Relaxed surfaces of Y2C3N6 (C2/m)

Miller indices refer to the conventional cell with roughly a = 6.3 Å, b = 11.2 Å, c = 5.4 Å, beta = 112.1°. A slab's termination, or an adsorbate's site, needn't be the most stable one. Unless it was free, the lattice is the bulk crystal's, which may come from another functional.

A (110) slab (6 C, 12 N and 4 Y atoms), relaxed in r2SCAN:
22
Lattice="5.4237 0 0 -1.1941 6.3822 0 0 0 24.8163" pbc="T T F"
N 4.76 0.061 7.831
C 0.363 0.402 8.36
N 1.428 0.726 8.92
Y 1.961 5.611 9.135
N 0.416 3.894 9.697
C 4.616 3.862 9.747
N 3.395 3.826 9.8
Y 1.844 2.251 10.614
N 3.541 0.595 10.897
C 4.558 0.976 11.464
N 0.138 1.394 12.009
N 2.351 3.019 12.807
C 3.354 3.438 13.352
N 4.372 3.819 13.92
Y 0.645 2.163 14.203
N 4.517 0.587 15.016
N 2.072 0.519 15.119
C 3.297 0.552 15.07
Y -0.666 5.185 15.681
N 1.061 3.687 15.896
C 2.126 4.011 16.457
N 3.153 4.352 16.985

A (13-1) slab (12 C, 24 N and 8 Y atoms), relaxed in r2SCAN:
44
Lattice="6.6079 0 0 -0.4334 9.1836 0 0 0 25.6415" pbc="T T F"
N 4.256 7.735 7.683
C 5.395 7.356 7.781
N 0.759 2.578 7.917
N -0.041 6.923 7.885
C 1.327 1.654 8.437
Y 2.119 7.754 8.422
Y 0.106 4.637 8.479
N 2.29 5.399 8.523
C 3.381 4.924 8.782
N 1.921 0.705 8.987
N 4.475 4.467 9.078
N 2.623 7.792 10.686
N 0.196 4.233 10.752
C 1.266 3.732 11.075
Y 2.475 0.836 11.267
C 3.25 6.962 11.331
N 4.701 1.596 11.362
N 2.331 3.212 11.357
Y 4.56 3.946 11.398
C 5.792 1.149 11.689
N 3.878 6.137 11.978
N 0.273 0.735 12.055
N 2.652 0.281 13.587
N 5.221 4.062 13.663
C 3.307 9.05 13.952
Y 4.539 6.254 14.244
C 5.849 3.237 14.311
N 0.161 6.987 14.285
N 4.398 8.603 14.28
Y 0.45 0.18 14.375
C 1.225 6.467 14.566
N 2.296 5.966 14.89
N 6.477 2.407 14.956
N 4.624 5.732 16.563
N 1.004 0.31 16.654
C 5.718 5.275 16.859
N 0.202 4.801 17.118
Y 0.373 2.446 17.219
Y 2.385 5.562 17.162
C 1.164 8.545 17.204
N 1.733 7.621 17.725
N 2.532 3.276 17.757
C 3.704 2.843 17.861
N 4.843 2.464 17.959

A (100) slab (12 C, 24 N and 8 Y atoms), relaxed in r2SCAN:
44
Lattice="5.4237 0 0 0 11.3349 0 0 0 25.5205" pbc="T T F"
N 4.749 2.507 7.693
N 4.749 8.828 7.693
N 1.663 5.667 8.151
C 0.337 2.448 8.347
C 0.439 5.667 8.273
C 0.337 8.887 8.347
N 4.646 5.667 8.388
Y 3.141 3.818 8.503
Y 3.141 7.517 8.503
N 1.385 2.422 9.021
N 1.385 8.913 9.021
N 3.515 3.391 10.688
N 3.515 7.943 10.688
N 3.273 0 11.206
C 4.495 0 11.243
Y 1.782 1.843 11.235
Y 1.782 9.491 11.235
N 0.296 0 11.282
C 4.539 3.396 11.362
C 4.539 7.939 11.362
N 0.131 3.357 12.03
N 0.131 7.978 12.03
N 2.358 2.311 13.49
N 2.358 9.024 13.49
C 3.373 2.272 14.159
N 2.193 5.667 14.239
C 3.373 9.063 14.159
Y 0.707 3.824 14.286
C 3.417 5.667 14.278
N 4.64 5.667 14.315
Y 0.707 7.511 14.286
N 4.398 2.276 14.832
N 4.398 9.059 14.832
N 1.104 3.245 16.5
N 1.104 8.089 16.5
Y 4.771 1.85 17.017
Y 4.771 9.485 17.017
N 3.267 0 17.133
C 2.05 0 17.248
C 2.152 3.22 17.174
C 2.152 8.115 17.174
N 0.826 0 17.37
N 3.164 3.16 17.827
N 3.164 8.175 17.827

A (010) slab (12 C, 24 N and 8 Y atoms), relaxed in r2SCAN:
44
Lattice="6.6079 0 0 1.6247 9.6351 0 0 0 26.6349" pbc="T T F"
C 3.304 0 7.782
N 2.72 1.076 7.799
N 5.513 8.559 7.799
Y 2.145 2.222 9.525
Y 6.087 7.413 9.525
N 6.496 1.805 9.981
C 5.402 2.343 10.024
C 2.831 7.292 10.024
N 1.736 7.83 9.981
N 4.308 2.878 10.115
N 3.925 6.757 10.115
N 1.933 4.327 10.666
C 0.812 4.818 10.69
N 6.3 5.308 10.666
C 3.304 0 11.182
N 2.234 0.585 11.159
N 5.999 9.05 11.159
Y 4.116 4.818 11.424
Y 0 0 11.517
N 5.987 1.388 13.317
C 5.407 2.468 13.317
N 4.828 3.546 13.317
N 3.404 6.09 13.317
C 2.825 7.167 13.317
N 2.245 8.247 13.317
Y 0 0 15.118
Y 4.116 4.818 15.211
C 3.304 0 15.453
N 2.234 0.585 15.476
N 5.999 9.05 15.476
C 0.812 4.818 15.945
N 1.933 4.327 15.969
N 6.3 5.308 15.969
N 4.308 2.878 16.52
N 3.925 6.757 16.52
C 5.402 2.343 16.611
C 2.831 7.292 16.611
N 6.496 1.805 16.653
N 1.736 7.83 16.653
Y 2.145 2.222 17.109
Y 6.087 7.413 17.109
N 2.72 1.076 18.836
N 5.513 8.559 18.836
C 3.304 0 18.853
